Relaxed structures from a DFT study of these cases:
- an O vacancy with added N near the interface of amorphous HfO2 on amorphous In3GaZn2O8
- an O vacancy near the interface of amorphous HfO2 on amorphous In3GaZn2O8

They can include metastable forms and reference structures, such as a clean host or a free molecule. Learned potentials proposed many of the starting structures, and made any amorphous part.

A periodic cell (Ga10Hf40In30NO159Zn20, charge -1), relaxed in r2SCAN:
260
Lattice="11 0 0 0 11 0 0 0 26.6804" pbc="T T T"
O 4.339 5.741 0.331
In 1.712 9.252 0.251
O 5.066 0.006 0.499
Ga 0.83 4.089 0.721
O 3.458 8.264 0.72
In 9.613 1.844 0.937
O 10.488 5.392 0.894
Zn 5.064 1.871 1.08
O 0.391 7.785 1.123
O 6.991 5.3 1.42
Zn 6.891 7.384 1.417
O 7.391 9.668 1.483
O 8.838 7.346 1.608
In 9.593 9.396 1.777
O 0.58 2.622 1.901
O 1.93 5.065 1.948
In 4.852 9.512 1.948
O 0.679 10.215 1.879
In 1.86 0.952 1.986
In 3.636 6.518 2.099
Zn 7.201 0.426 2.297
In 8.87 5.248 2.323
O 3.566 2.137 2.415
Ga 0.711 6.451 2.398
O 9.217 0.411 2.456
O 6.422 2.289 2.493
Zn 5.909 4.13 2.46
O 9.13 3.188 2.735
O 5.362 7.612 2.749
O 3.105 10.401 2.919
Zn 3.014 3.797 3.227
O 2.089 7.334 3.296
O 4.572 5.029 3.461
O 5.743 10.721 3.534
O 10.486 5.903 3.648
In 1.504 9.248 3.68
Zn 4.188 0.841 3.868
O 10.237 9.092 3.868
Zn 7.735 2.455 3.966
In 10.984 3.362 3.972
O 0.686 1.246 4.231
O 7.856 5.615 4.214
In 9.905 0.139 4.485
In 9.187 7.373 4.604
O 1.855 3.932 4.723
In 5.731 6.601 4.659
O 7.243 8.116 4.833
O 7.965 0.705 4.915
In 6.592 9.959 5.31
O 3.462 1.278 5.538
O 9.739 3.608 5.596
O 7.002 3.102 5.668
O 3.794 6.939 5.669
O 1.814 9.348 5.735
Ga 8.043 4.646 5.833
In 2.611 5.24 6.141
In 1.502 1.052 6.227
O 6.283 5.522 6.342
O 4.718 9.687 6.37
O 10.582 0.036 6.476
O 9.873 7.86 6.486
Ga 3.294 8.485 6.54
Zn 5.455 3.599 6.903
Zn 0.23 9.152 6.885
Ga 4.227 0.376 6.996
In 7.597 1.449 6.955
O 7.438 10.372 7.168
O 0.97 5.449 7.339
O 5.529 1.592 7.387
O 8.789 5.247 7.436
O 3.793 4.309 7.525
In 10.541 3.921 7.638
O 2.663 0.249 7.933
O 0.811 2.204 7.899
Ga 9.166 6.975 7.899
O 9.068 2.315 8.082
Zn 6.33 6.054 8.164
O 2.721 8.103 8.258
In 10.263 0.559 8.56
O 7.543 7.538 8.646
O 0.359 9.71 8.74
O 6.284 4.097 8.789
Zn 1.452 6.648 8.785
In 6.944 9.629 9.017
O 10.504 6.965 9.189
Zn 2.098 1.926 9.334
Zn 5.407 1.393 9.415
O 4.978 10.467 9.475
In 4.26 4.517 9.596
In 2.427 9.772 9.582
O 7.265 1.316 9.673
O 8.951 10.06 9.672
O 3.94 2.474 9.848
In 7.982 3.403 9.773
O 10.037 4.243 9.793
O 5.268 6.45 9.83
Ga 10.311 8.7 10.1
O 2.568 5.861 10.235
O 10.419 1.048 10.58
O 2.217 0.482 10.77
Ga 9.774 5.863 10.874
In 7.067 7.07 10.943
O 1.01 8.571 10.95
O 1.665 3.051 11.076
O 6.535 9.088 11.07
In 8.421 0.558 11.216
O 7.939 5.169 11.165
In 3.853 7.236 11.211
N 9.158 7.638 11.276
Ga 5.108 10.2 11.45
In 10.627 2.95 11.52
O 3.539 9.204 11.464
O 8.515 2.655 11.784
In 3.492 1.966 11.9
Zn 0.716 0.241 11.95
O 4.061 4.199 11.957
In 1.999 4.88 12.049
O 5.383 0.928 12.175
O 10.817 5.063 12.258
O 5.503 6.775 12.568
Zn 8.035 4.155 12.925
In 1.148 8.305 12.991
O 7.94 10.659 12.967
O 2.664 6.722 13.14
In 9.075 8.631 13.094
O 10.731 9.941 13.09
O 10.879 1.619 13.196
Ga 4.993 5.112 13.234
O 2.627 1.04 13.576
O 5.156 9.896 13.663
O 6.327 3.999 13.752
O 1.543 3.972 13.885
O 10.667 7.21 13.965
Zn 5.83 8.1 13.988
Hf 6.39 0.416 14.172
Zn 3.362 10.4 14.334
Zn 9.89 0.309 14.366
O 7.667 7.977 14.364
O 8.937 4.836 14.486
Hf 10.97 5.274 14.486
Hf 1.218 2.114 14.703
O 2.172 8.806 14.791
O 4.345 5.336 14.98
O 5.196 1.911 15.106
O 8.222 0.533 15.289
Hf 3.124 6.997 15.374
O 10.678 3.22 15.459
Zn 8.328 6.642 15.503
O 0.51 0.233 15.599
Hf 5.809 3.888 15.746
O 4.863 8.004 15.691
O 1.522 5.859 15.896
O 5.997 10.774 16.176
O 2.499 2.395 16.277
O 3.168 10.718 16.306
O 7.461 2.785 16.364
O 6.992 5.385 16.437
O 10.001 5.929 16.394
Hf 9.143 3.951 16.535
Hf 1.368 9.799 16.674
Hf 4.374 1.217 16.862
O 7.639 7.882 17.115
Hf 7.832 0.885 17.221
Hf 5.851 8.935 17.195
O 2.543 7.825 17.342
O 4.696 3.426 17.357
O 10.837 8.316 17.366
Hf 0.648 6.417 17.684
O 9.503 10.665 17.651
O 0.158 4.143 17.752
Hf 2.035 3.337 17.948
O 9.335 2.103 18.113
O 5.988 1.283 18.308
Hf 9.058 8.786 18.333
O 8.584 4.641 18.351
Hf 7.052 6.053 18.381
O 5.305 7.395 18.431
O 4.528 9.91 18.525
O 7.262 10.019 18.519
O 1.343 10.643 18.512
O 3.403 1.905 18.7
O 2.23 5.204 18.767
O 0.947 2.094 19.142
Hf 10.515 0.555 19.205
Hf 3.58 8.157 19.315
Hf 5.265 3.011 19.435
O 5.953 4.856 19.408
Hf 10.06 3.672 19.469
O 8.345 7.195 19.531
O 10.68 5.9 19.562
O 1.472 7.727 19.759
O 10.032 9.485 19.992
Hf 5.95 10.724 20.025
Hf 2.533 0.673 20.088
O 6.862 2.465 20.498
O 4.555 1.051 20.735
O 9.836 1.911 20.669
Hf 1.53 5.789 20.653
O 3.627 6.641 20.68
O 2.752 9.697 20.731
O 8.781 4.493 20.833
O 5.154 9.087 20.942
O 0.659 0.178 21.009
O 0.521 3.969 21.041
O 4.291 3.69 21.141
Hf 9.3 6.365 21.169
Hf 0.718 9.081 21.195
O 7.393 10.714 21.371
O 2.312 1.914 21.723
O 0.102 6.988 21.927
Hf 7.47 3.503 22.005
Hf 0.328 2.124 22.063
O 8.023 7.636 22.111
Hf 4.403 5.5 22.191
O 6.412 5.228 22.387
O 2.27 5.643 22.546
Hf 4.157 2.153 22.645
Hf 3.933 9.132 22.565
Hf 8.204 9.551 22.66
O 1.975 8.568 22.825
O 10.217 9.415 22.798
O 4.192 0.031 23.113
O 8.843 5.409 23.14
O 6.188 2.367 23.261
O 8.896 2.62 23.266
O 4.82 7.367 23.289
O 4.042 4.063 23.617
O 0.611 0.666 23.725
O 0.442 3.238 23.799
Hf 7.239 6.621 23.816
Hf 1.347 6.878 23.823
O 7.254 8.686 24.269
O 8.616 10.94 24.252
Hf 9.741 4.193 24.52
O 3.215 1.842 24.553
Hf 7.526 1.713 24.678
Hf 10.5 10.256 24.689
O 6.128 0.203 24.916
O 10.92 5.912 24.906
O 3.742 9.199 24.86
O 5.747 5.783 25.006
O 2.795 6.307 25.06
Hf 4.121 0.119 25.248
O 0.57 8.507 25.237
Hf 1.182 1.892 25.264
O 8.063 3.518 25.493
O 8.361 6.331 25.531
Hf 3.871 4.316 25.586
Hf 4.477 7.381 25.587
Hf 7.262 9.905 26.081
O 10.838 0.577 26.198
O 10.608 3.126 26.186
O 9.276 9.164 26.224
O 5.298 3.142 26.346
O 2.174 3.512 26.273
Zn 6.767 4.688 26.297
Hf 10.016 7.114 26.349
O 2.379 0.313 26.5
O 7.92 0.971 26.635
O 6.029 8.293 26.563

A periodic cell (Ga10Hf40In30NO159Zn20, charge -1), relaxed in r2SCAN:
260
Lattice="11 0 0 0 11 0 0 0 26.6804" pbc="T T T"
In 1.722 9.253 0.239
O 4.351 5.749 0.335
O 5.062 0.023 0.505
Ga 0.841 4.098 0.718
O 3.469 8.275 0.731
In 9.628 1.851 0.942
O 10.501 5.403 0.906
Zn 5.094 1.888 1.069
O 0.398 7.801 1.125
O 7.011 5.312 1.428
Zn 6.91 7.396 1.402
O 7.398 9.676 1.48
O 8.852 7.36 1.617
In 9.609 9.407 1.783
O 0.601 2.626 1.904
O 1.943 5.082 1.941
O 0.701 10.227 1.879
In 1.892 0.957 1.955
In 4.88 9.526 1.95
In 3.652 6.534 2.102
Zn 7.221 0.449 2.272
In 8.889 5.261 2.34
O 3.586 2.154 2.395
Ga 0.725 6.468 2.397
O 9.23 0.419 2.471
O 6.427 2.306 2.521
Zn 5.922 4.147 2.462
O 5.386 7.625 2.743
O 9.146 3.197 2.752
O 3.133 10.42 2.924
Zn 3.031 3.812 3.203
O 2.103 7.348 3.305
O 4.589 5.047 3.47
O 5.785 10.741 3.539
O 10.503 5.938 3.656
In 1.528 9.268 3.677
Zn 4.231 0.871 3.838
O 10.267 9.113 3.884
Zn 7.742 2.474 3.995
In 0.015 3.359 3.971
O 7.878 5.634 4.231
O 0.703 1.253 4.254
In 9.928 0.151 4.506
In 5.774 6.629 4.645
In 9.22 7.396 4.619
O 1.886 3.953 4.706
O 7.281 8.15 4.821
O 8.005 0.748 4.96
In 6.655 9.996 5.317
O 3.499 1.305 5.514
O 9.79 3.67 5.594
O 7.05 3.135 5.724
O 3.839 6.975 5.654
O 1.84 9.392 5.744
Ga 8.089 4.677 5.856
In 2.668 5.261 6.103
In 1.557 1.007 6.223
O 6.329 5.589 6.355
O 4.775 9.713 6.359
O 10.628 0.022 6.506
O 9.849 7.89 6.527
Ga 3.337 8.52 6.524
Ga 4.299 0.419 6.942
Zn 5.508 3.637 6.94
Zn 0.259 9.139 6.92
In 7.656 1.471 7.028
O 7.522 10.381 7.182
O 1.018 5.483 7.292
O 5.577 1.621 7.4
O 3.838 4.351 7.518
O 8.821 5.23 7.486
In 10.628 3.946 7.615
O 0.899 2.207 7.874
Ga 9.174 6.962 7.937
O 2.789 0.241 7.95
O 9.186 2.369 8.062
Zn 6.18 6.157 8.143
O 2.758 8.122 8.23
In 10.355 0.601 8.57
Zn 1.498 6.651 8.758
O 7.56 7.492 8.768
O 0.469 9.759 8.782
O 6.281 4.228 8.852
In 7.139 9.59 9.042
O 10.551 7.022 9.155
Zn 2.133 1.925 9.342
Zn 5.466 1.392 9.439
O 7.341 1.502 9.569
In 4.214 4.515 9.621
In 2.584 9.795 9.592
O 5.309 10.444 9.596
In 8.06 3.581 9.69
O 3.977 2.449 9.843
O 10.101 4.349 9.814
O 5.069 6.544 9.776
O 9.05 10.091 9.759
Ga 10.579 8.714 10.111
O 2.493 5.763 10.227
O 10.472 1.14 10.569
O 2.208 0.474 10.757
Ga 9.863 5.947 10.933
In 6.766 6.944 10.936
O 1.38 8.42 10.919
In 8.466 0.782 11.135
O 1.684 3.016 11.083
O 8.017 5.375 11.205
In 3.503 7.303 11.262
O 6.826 8.985 11.269
O 3.764 9.277 11.405
In 10.65 3.005 11.548
N 9.793 7.728 11.53
Ga 5.337 10.174 11.553
O 8.523 2.838 11.708
In 3.493 1.909 11.905
O 4.059 4.152 11.949
Zn 0.743 0.279 12.014
In 2.006 4.811 12.097
O 5.396 0.963 12.193
O 10.839 5.046 12.342
O 5.302 6.786 12.55
In 8.629 8.962 12.685
O 7.839 10.927 12.855
Zn 8.046 4.238 12.957
In 0.694 8.14 12.951
O 10.587 9.978 12.99
O 10.806 1.643 13.214
Ga 4.941 5.094 13.235
O 2.474 6.671 13.16
O 2.54 0.94 13.533
O 6.319 4.025 13.73
O 5.206 9.897 13.667
O 1.583 3.856 13.914
Zn 5.801 8.034 14.03
Hf 6.329 0.494 14.218
O 7.671 7.941 14.159
O 10.632 7.075 14.326
Zn 3.302 10.281 14.266
Zn 9.855 0.256 14.372
O 8.963 4.802 14.525
Hf 0.029 5.129 14.571
Hf 1.181 2.021 14.736
O 2.047 8.761 14.725
O 4.308 5.341 14.968
O 5.103 1.93 15.085
O 8.176 0.406 15.285
Zn 8.729 6.859 15.294
Hf 3.022 6.995 15.342
O 10.669 3.183 15.521
O 0.456 0.179 15.586
Hf 5.776 3.905 15.738
O 4.777 8.007 15.667
O 1.568 5.726 15.991
O 5.931 10.801 16.189
O 2.466 2.343 16.294
O 7.422 2.713 16.294
O 3.135 10.687 16.251
O 7.016 5.313 16.426
Hf 9.057 3.949 16.546
O 9.979 5.878 16.506
Hf 1.352 9.743 16.655
Hf 4.32 1.198 16.859
O 7.621 7.895 17.027
Hf 7.801 0.853 17.223
Hf 5.817 8.923 17.161
O 4.674 3.416 17.344
O 2.492 7.833 17.312
O 10.803 8.29 17.364
O 9.477 10.645 17.648
Hf 0.623 6.391 17.715
O 0.133 4.113 17.802
Hf 2.003 3.332 17.946
O 9.29 2.072 18.121
O 5.968 1.28 18.316
Hf 7.034 6.041 18.317
Hf 9.024 8.763 18.304
O 8.524 4.582 18.384
O 5.283 7.399 18.398
O 4.489 9.911 18.504
O 7.224 10.001 18.494
O 1.323 10.617 18.495
O 3.385 1.906 18.703
O 2.219 5.18 18.803
O 0.933 2.062 19.146
Hf 10.497 0.526 19.196
Hf 3.562 8.152 19.314
Hf 5.249 3.021 19.419
O 5.915 4.873 19.368
Hf 10.021 3.639 19.479
O 8.322 7.175 19.49
O 10.658 5.885 19.578
O 1.455 7.705 19.749
O 10.008 9.459 19.981
Hf 5.92 10.712 20.003
Hf 2.511 0.66 20.074
O 6.843 2.489 20.496
O 4.537 1.038 20.733
O 9.817 1.882 20.674
Hf 1.51 5.768 20.665
O 3.613 6.645 20.689
O 2.728 9.682 20.722
O 8.78 4.489 20.864
O 5.119 9.067 20.911
O 0.643 0.158 21.004
O 0.506 3.945 21.045
O 4.285 3.689 21.141
Hf 9.276 6.37 21.151
Hf 0.697 9.064 21.183
O 7.359 10.704 21.356
O 2.303 1.896 21.72
O 0.081 6.982 21.931
Hf 7.447 3.506 22.011
Hf 0.318 2.107 22.055
O 8.004 7.648 22.096
Hf 4.394 5.497 22.188
O 6.403 5.239 22.383
Hf 4.147 2.143 22.632
O 2.259 5.635 22.555
Hf 3.917 9.124 22.552
Hf 8.194 9.561 22.65
O 1.962 8.562 22.821
O 10.205 9.42 22.797
O 4.198 0.016 23.11
O 8.836 5.429 23.158
O 6.177 2.364 23.271
O 8.881 2.624 23.272
O 4.812 7.375 23.292
O 4.037 4.06 23.617
O 0.612 0.66 23.725
O 0.435 3.229 23.795
Hf 7.236 6.633 23.812
Hf 1.34 6.877 23.824
O 7.257 8.695 24.265
O 8.608 10.949 24.258
O 3.212 1.832 24.544
Hf 9.741 4.192 24.512
Hf 7.517 1.727 24.688
Hf 10.495 10.258 24.685
O 6.129 0.207 24.924
O 10.916 5.911 24.914
O 3.718 9.2 24.87
O 5.746 5.79 25.003
O 2.793 6.31 25.066
Hf 4.122 0.117 25.243
O 0.565 8.507 25.236
Hf 1.182 1.897 25.256
O 8.072 3.529 25.503
O 8.348 6.361 25.547
Hf 3.881 4.325 25.584
Hf 4.474 7.389 25.587
Hf 7.272 9.909 26.076
O 10.836 0.586 26.196
O 10.617 3.139 26.191
O 9.282 9.175 26.23
O 5.319 3.153 26.334
O 2.187 3.511 26.272
Zn 6.783 4.715 26.298
Hf 10.017 7.12 26.353
O 2.38 0.317 26.498
O 6.031 8.305 26.557
O 7.917 0.985 26.655

A periodic cell (Ga10Hf40In30NO159Zn20, charge +1), relaxed in r2SCAN:
260
Lattice="11 0 0 0 11 0 0 0 26.6804" pbc="T T T"
O 4.346 5.754 0.333
In 1.722 9.269 0.267
O 5.056 0.032 0.522
Ga 0.844 4.095 0.75
O 3.471 8.274 0.732
In 9.635 1.851 0.945
O 10.521 5.414 0.931
Zn 5.039 1.896 1.074
O 0.394 7.815 1.142
O 7.004 5.316 1.426
Zn 6.905 7.404 1.412
O 7.42 9.663 1.471
O 8.851 7.352 1.589
In 9.612 9.398 1.796
O 0.563 2.633 1.913
O 0.696 10.243 1.913
In 1.876 0.988 1.986
O 1.938 5.053 2.013
In 4.864 9.521 1.955
In 3.653 6.517 2.112
Zn 7.216 0.445 2.229
O 3.554 2.205 2.417
Zn 5.893 4.132 2.414
In 8.874 5.29 2.351
Ga 0.728 6.468 2.405
O 9.231 0.423 2.463
O 6.407 2.289 2.5
O 9.135 3.229 2.79
O 5.391 7.624 2.76
O 3.134 10.442 2.928
O 2.112 7.35 3.3
Zn 3.015 3.821 3.354
O 4.596 5.034 3.465
O 5.801 10.727 3.527
O 10.517 5.93 3.687
In 1.544 9.267 3.681
Zn 4.271 0.893 3.79
O 10.261 9.113 3.909
Zn 7.716 2.464 3.954
In 10.969 3.465 3.997
O 0.688 1.363 4.25
O 7.902 5.66 4.26
In 9.963 0.18 4.479
In 5.777 6.591 4.638
In 9.257 7.399 4.705
O 8.017 0.722 4.925
O 1.837 3.967 4.868
O 7.291 8.103 4.937
In 6.661 9.973 5.31
O 3.513 1.453 5.428
O 7.059 3.129 5.676
O 9.799 3.743 5.696
O 3.844 6.928 5.676
O 1.856 9.316 5.732
Ga 8.076 4.696 5.886
In 1.55 1.337 6.199
In 2.572 5.331 6.266
O 6.274 5.497 6.339
O 4.741 9.778 6.282
O 10.677 0.144 6.487
Ga 3.376 8.513 6.473
O 9.895 7.991 6.618
Ga 4.26 0.49 6.813
In 7.643 1.465 6.922
Zn 5.471 3.604 6.87
Zn 0.313 9.265 6.905
O 7.476 10.403 7.205
O 5.578 1.602 7.404
O 3.796 4.279 7.524
O 8.804 5.439 7.472
O 0.977 5.667 7.57
In 10.53 4.086 7.709
O 2.763 0.416 7.853
O 0.841 2.367 7.932
Ga 8.91 7.216 7.921
O 9.032 2.388 8.112
Zn 6.134 6.111 8.099
O 2.93 8.133 8.229
In 10.335 0.703 8.514
O 7.26 7.652 8.588
O 0.623 9.919 8.747
O 6.299 4.091 8.803
Zn 1.625 6.759 9.007
In 7.033 9.737 9.106
Zn 5.409 1.29 9.391
Zn 2.133 1.928 9.351
In 2.796 9.85 9.435
In 4.286 4.413 9.593
O 9.861 7.49 9.553
O 4.989 10.364 9.632
O 9.095 10.075 9.713
O 7.268 1.145 9.751
In 7.916 3.287 9.805
O 9.962 4.233 9.836
O 5.178 6.404 9.805
O 3.992 2.402 9.897
Ga 10.735 9.086 10.135
O 2.628 5.589 10.292
O 10.498 1.134 10.515
O 1.31 7.982 10.568
O 2.354 0.417 10.712
In 6.913 6.952 10.899
N 9.119 7.355 10.892
Ga 9.592 5.576 11.051
O 1.67 2.899 11.199
In 3.732 7.137 11.183
O 6.689 9.037 11.19
In 8.574 0.507 11.276
O 7.774 5.047 11.335
In 10.632 2.904 11.625
O 3.537 9.117 11.583
Ga 5.178 10.062 11.614
O 8.522 2.584 11.796
Zn 0.882 0.346 11.915
In 3.59 1.861 11.943
O 10.834 9.635 11.991
O 4.073 4.013 12.097
In 2.041 4.69 12.167
O 5.455 0.845 12.266
O 10.833 5.014 12.272
O 5.384 6.695 12.535
In 1.316 8.253 12.729
In 9.071 8.65 12.816
Zn 7.995 3.978 13.031
O 2.567 6.539 13.133
O 8.167 10.598 13.075
O 10.816 1.403 13.163
Ga 5.002 5.037 13.278
O 2.559 0.902 13.526
O 10.644 7.369 13.687
O 5.226 9.79 13.667
O 6.33 3.954 13.868
O 7.756 7.537 13.905
O 1.242 3.849 14.02
Zn 5.914 7.984 13.974
Hf 6.332 0.402 14.254
Zn 3.364 10.289 14.306
Hf 10.961 5.511 14.404
O 9.174 4.511 14.45
Zn 9.749 0.563 14.636
O 2.214 8.698 14.612
Hf 1.142 1.94 14.739
O 4.288 5.27 14.992
O 5.159 1.874 15.148
O 8.039 0.504 15.39
Hf 3.138 6.98 15.353
O 0.457 10.862 15.377
Zn 8.272 6.677 15.523
O 10.4 2.347 15.669
O 4.92 7.937 15.651
Hf 5.76 3.871 15.841
O 1.477 5.905 15.808
O 9.989 5.927 16.242
O 5.842 10.71 16.173
O 2.435 2.261 16.254
O 3.109 10.631 16.253
O 7.436 2.813 16.447
O 6.901 5.454 16.371
Hf 9.251 3.807 16.454
Hf 1.349 9.693 16.697
Hf 4.299 1.115 16.879
O 7.661 7.939 16.994
Hf 5.82 8.902 17.196
Hf 7.783 0.918 17.336
O 2.507 7.808 17.262
O 4.533 3.406 17.373
O 10.802 8.262 17.371
O 0.162 4.093 17.573
Hf 0.645 6.381 17.65
O 9.476 10.684 17.656
Hf 2.066 3.295 17.911
O 9.247 2.086 18.239
O 8.643 4.656 18.212
O 5.934 1.26 18.316
Hf 7.085 6.005 18.336
Hf 9.042 8.801 18.325
O 5.315 7.38 18.436
O 4.487 9.906 18.505
O 7.221 10.005 18.515
O 1.288 10.658 18.47
O 3.36 1.827 18.692
O 2.185 5.178 18.711
O 0.907 2.136 19.127
Hf 10.491 0.565 19.226
O 5.984 4.782 19.301
Hf 10.073 3.681 19.435
Hf 3.615 8.147 19.383
Hf 5.227 2.977 19.454
O 10.687 5.868 19.498
O 8.344 7.191 19.477
O 1.504 7.72 19.74
O 10.018 9.478 19.985
Hf 5.902 10.692 20.035
Hf 2.498 0.664 20.12
O 6.831 2.432 20.5
Hf 1.536 5.779 20.638
O 4.525 1.032 20.742
O 9.829 1.945 20.698
O 8.725 4.503 20.73
O 3.635 6.566 20.651
O 2.719 9.703 20.743
O 5.077 9.033 20.903
O 0.628 0.18 21.01
O 0.495 3.992 21.04
O 4.287 3.688 21.139
Hf 9.296 6.353 21.135
Hf 0.701 9.068 21.192
O 7.336 10.657 21.379
O 2.298 1.923 21.731
O 0.104 6.983 21.874
Hf 7.496 3.479 21.986
Hf 0.311 2.144 22.087
O 8.032 7.62 22.086
Hf 4.402 5.496 22.222
O 6.418 5.204 22.375
O 2.263 5.641 22.537
Hf 3.904 9.137 22.599
Hf 4.155 2.15 22.659
Hf 8.212 9.531 22.666
O 1.962 8.565 22.828
O 10.226 9.403 22.798
O 4.196 0.034 23.122
O 8.867 5.38 23.083
O 6.196 2.362 23.253
O 8.91 2.612 23.268
O 4.801 7.371 23.273
O 4.04 4.056 23.627
O 0.609 0.678 23.728
O 0.446 3.257 23.813
Hf 7.266 6.592 23.799
Hf 1.354 6.867 23.828
O 7.275 8.652 24.264
O 8.618 10.923 24.258
Hf 9.736 4.209 24.534
O 3.222 1.843 24.567
Hf 7.531 1.711 24.678
Hf 10.515 10.254 24.691
O 6.136 0.196 24.929
O 10.935 5.913 24.912
O 3.74 9.203 24.863
O 5.761 5.801 24.997
O 2.807 6.305 25.055
O 0.588 8.506 25.247
Hf 4.128 0.123 25.267
Hf 1.18 1.904 25.271
O 8.055 3.517 25.483
O 8.405 6.282 25.5
Hf 3.867 4.323 25.598
Hf 4.488 7.388 25.593
Hf 7.292 9.896 26.071
O 10.844 0.58 26.2
O 10.607 3.145 26.198
O 9.295 9.157 26.219
O 2.179 3.517 26.292
Zn 6.78 4.702 26.297
O 5.307 3.168 26.357
Hf 10.034 7.122 26.355
O 2.383 0.322 26.513
O 7.93 0.975 26.648
O 6.037 8.308 26.558
